Relaxed structures: Fm-3m KCl(100) on I4/mmm BaO2(001)

4 cells of KCl(100) on 5 of BaO2(001), with [01-1] along [120]; the film is strained by −4.0% and −4.0% in the plane and +0.8% along its normal. The learned potential PET-MAD placed the film on the substrate, for up to three pairs of terminations. DFT then relaxed up to 6 Å on each side of the interface, with the rest of the substrate held and the rest of the film rigid, and the same atoms of each slab alone.

The interface (30 Ba, 24 Cl, 24 K and 60 O atoms), relaxed in r2SCAN+rVV10:
138
Lattice="3.7904 7.5807 0 -7.5807 3.7904 0 0 0 50.4" pbc="T T F"
O -3.794 3.781 6.708
O -0.004 3.781 6.708
O -3.794 7.572 6.708
O -0.004 7.572 6.708
O 3.787 7.572 6.708
Ba -1.901 1.881 7.467
Ba -5.691 5.672 7.467
Ba -1.901 5.672 7.467
Ba 1.89 5.672 7.467
Ba -1.901 9.462 7.467
O -3.797 3.783 8.202
O -0.006 3.783 8.202
O -3.797 7.573 8.202
O -0.006 7.573 8.202
O 3.784 7.573 8.202
O -1.898 1.896 10.105
O -5.688 5.687 10.105
O -1.898 5.687 10.105
O 1.892 5.687 10.105
O -1.898 9.477 10.105
Ba -3.794 3.784 10.847
Ba -0.003 3.784 10.847
Ba -3.794 7.574 10.847
Ba -0.003 7.574 10.847
Ba 3.787 7.574 10.847
O -1.895 1.895 11.584
O -5.686 5.686 11.584
O -1.895 5.686 11.584
O 1.895 5.686 11.584
O -1.895 9.476 11.584
O 0 0 13.5
O -3.79 3.79 13.5
O 0 3.79 13.5
O -3.79 7.581 13.5
O 0 7.581 13.5
Ba -1.895 1.895 14.245
Ba -5.686 5.686 14.245
Ba -1.895 5.686 14.245
Ba 1.895 5.686 14.245
Ba -1.895 9.476 14.245
O 0 0 14.99
O -3.79 3.79 14.99
O 0 3.79 14.99
O -3.79 7.581 14.99
O 0 7.581 14.99
O -1.895 1.895 16.907
O -5.686 5.686 16.907
O -1.895 5.686 16.907
O 1.895 5.686 16.907
O -1.895 9.476 16.907
Ba 0 0 17.652
Ba -3.79 3.79 17.652
Ba 0 3.79 17.652
Ba -3.79 7.581 17.652
Ba 0 7.581 17.652
O -1.895 1.895 18.397
O -5.686 5.686 18.397
O -1.895 5.686 18.397
O 1.895 5.686 18.397
O -1.895 9.476 18.397
O 0 0 20.313
O -3.79 3.79 20.313
O 0 3.79 20.313
O -3.79 7.581 20.313
O 0 7.581 20.313
Ba -1.898 1.894 21.047
Ba -5.681 5.699 21.057
Ba -1.908 5.688 21.059
Ba 1.908 5.683 21.058
Ba -1.895 9.463 21.059
O -7.558 3.792 21.791
O -3.809 3.793 21.792
O -0.003 3.81 21.791
O -3.786 7.583 21.796
O -0.003 7.559 21.792
O -1.902 1.885 23.652
O -1.947 5.659 23.745
O 1.953 5.713 23.726
O -5.708 5.754 23.729
O -1.862 9.432 23.74
Ba -7.542 3.823 24.401
Ba -3.828 3.768 24.426
Ba -0.029 3.82 24.407
Ba 0.029 7.536 24.426
Ba -3.785 7.593 24.541
O -1.895 1.892 25.142
O -1.93 5.639 25.234
O -5.726 5.728 25.218
O 1.931 5.728 25.216
O -1.847 9.45 25.229
Cl -5.593 3.922 27.935
K -2.711 4.899 27.928
Cl 0.084 5.839 27.931
Cl -3.712 7.713 27.866
K 1.055 2.939 27.957
K 2.888 6.751 27.962
K -0.885 8.71 27.951
Cl -1.803 2.041 28.125
Cl 1.044 2.98 31.096
K -5.596 3.925 31.082
Cl -2.757 4.882 31.089
K 0.086 5.821 31.08
Cl 2.933 6.758 31.094
K -3.703 7.713 31.083
Cl -0.871 8.66 31.096
K -1.809 2.031 31.153
Cl -1.808 2.028 34.243
K 1.035 2.975 34.243
Cl -5.598 3.923 34.243
K -2.755 4.87 34.243
Cl 0.087 5.818 34.243
K 2.93 6.765 34.243
Cl -3.703 7.713 34.243
K -0.86 8.661 34.243
K -1.808 2.028 37.388
Cl 1.035 2.975 37.388
K -5.598 3.923 37.388
Cl -2.755 4.87 37.388
K 0.087 5.818 37.388
Cl 2.93 6.765 37.388
K -3.703 7.713 37.388
Cl -0.86 8.661 37.388
Cl -1.802 2.034 40.535
K 1.042 2.982 40.535
Cl -5.593 3.93 40.535
K -2.748 4.877 40.535
Cl 0.093 5.825 40.535
K 2.937 6.773 40.535
Cl -3.698 7.72 40.535
K -0.853 8.668 40.535
K -1.808 2.033 43.657
Cl 1.035 2.981 43.681
K -5.598 3.928 43.657
Cl -2.756 4.877 43.681
K 0.087 5.823 43.657
Cl 2.93 6.772 43.681
K -3.703 7.718 43.657
Cl -0.86 8.667 43.681

The strained slab of Fm-3m KCl(100) alone (24 Cl and 24 K atoms), relaxed in r2SCAN+rVV10:
48
Lattice="3.7904 7.5807 0 -7.5807 3.7904 0 0 0 28.8" pbc="T T F"
Cl -5.589 3.932 6.531
Cl 0.096 5.833 6.544
Cl -3.705 7.725 6.538
K -0.859 8.669 6.549
Cl -1.802 2.041 6.553
K 1.045 2.983 6.553
K -2.746 4.885 6.572
K 2.938 6.781 6.572
K -1.8 2.031 9.689
Cl 1.042 2.979 9.681
K -5.591 3.927 9.678
Cl -2.747 4.877 9.693
K 0.096 5.821 9.684
Cl 2.942 6.771 9.688
K -3.698 7.718 9.687
Cl -0.86 8.663 9.682
Cl -1.808 2.024 12.83
K 1.035 2.971 12.83
Cl -5.598 3.919 12.83
K -2.755 4.866 12.83
Cl 0.088 5.814 12.83
K 2.93 6.762 12.83
Cl -3.703 7.709 12.83
K -0.86 8.657 12.83
K -1.808 2.024 15.975
Cl 1.035 2.971 15.975
K -5.598 3.919 15.975
Cl -2.755 4.866 15.975
K 0.088 5.814 15.975
Cl 2.93 6.762 15.975
K -3.703 7.709 15.975
Cl -0.86 8.657 15.975
Cl -1.802 2.031 19.122
K 1.042 2.978 19.122
Cl -5.593 3.926 19.122
K -2.748 4.873 19.122
Cl 0.093 5.821 19.122
K 2.937 6.769 19.122
Cl -3.697 7.716 19.122
K -0.853 8.664 19.122
K -1.808 2.029 22.245
K -5.598 3.924 22.245
K 0.088 5.819 22.245
K -3.703 7.715 22.245
Cl 1.035 2.977 22.269
Cl -2.756 4.873 22.269
Cl 2.93 6.768 22.269
Cl -0.86 8.663 22.269
